Relaxed surfaces of Sc3ZnN (Pm-3m)

Miller indices refer to the conventional cell with roughly a = 4.4 Å. A slab's termination, or an adsorbate's site, needn't be the most stable one. Unless it was free, the lattice is the bulk crystal's, which may come from another functional.

A (100) slab with ScZn beyond the crystal's formula (N3Sc10Zn4), relaxed in r2SCAN:
17
Lattice="4.3867 0 0 0 4.3867 0 0 0 28.0602" pbc="T T F"
Sc 2.193 2.193 7.546
Zn 0 0 7.857
Sc 2.193 0 9.693
Sc 0 2.193 9.693
N 2.193 2.193 9.658
Sc 2.193 2.193 11.85
Zn 0 0 11.854
Sc 2.193 0 14.03
Sc 0 2.193 14.03
N 2.193 2.193 14.03
Zn 0 0 16.206
Sc 2.193 2.193 16.21
Sc 2.193 0 18.367
Sc 0 2.193 18.367
N 2.193 2.193 18.402
Zn 0 0 20.204
Sc 2.193 2.193 20.514

A (100) slab with NSc2 beyond the crystal's formula (N3Sc8Zn2), relaxed in r2SCAN:
13
Lattice="4.3867 0 0 0 4.3867 0 0 0 23.6735" pbc="T T F"
Sc 2.193 0 7.44
Sc 0 2.193 7.44
N 2.193 2.193 7.488
Zn 0 0 9.647
Sc 2.193 2.193 9.639
Sc 2.193 0 11.837
Sc 0 2.193 11.837
N 2.193 2.193 11.837
Zn 0 0 14.027
Sc 2.193 2.193 14.035
Sc 2.193 0 16.234
Sc 0 2.193 16.234
N 2.193 2.193 16.186

A (100) slab with Sc2 beyond the crystal's formula (N6Sc20Zn6), relaxed in r2SCAN:
32
Lattice="4.3867 0 0 0 8.7735 0 0 0 28.0602" pbc="T T F"
Sc 2.193 1.762 7.481
Sc 2.193 7.012 7.481
Zn 0 0 7.829
N 2.193 2.205 9.59
Sc 2.193 4.387 9.643
N 2.193 6.569 9.59
Sc 0 2.157 9.694
Sc 0 6.616 9.694
Sc 2.193 0 9.88
Zn 0 4.387 11.793
Zn 0 0 11.886
Sc 2.193 2.262 11.851
Sc 2.193 6.511 11.851
Sc 2.193 0 14.03
Sc 0 2.176 14.03
N 2.193 2.201 14.03
Sc 2.193 4.387 14.03
Sc 0 6.598 14.03
N 2.193 6.572 14.03
Zn 0 0 16.174
Sc 2.193 2.262 16.209
Sc 2.193 6.511 16.209
Zn 0 4.387 16.268
Sc 2.193 0 18.18
Sc 0 2.157 18.367
Sc 2.193 4.387 18.417
Sc 0 6.616 18.367
N 2.193 2.205 18.471
N 2.193 6.569 18.471
Zn 0 0 20.231
Sc 2.193 1.762 20.579
Sc 2.193 7.012 20.579
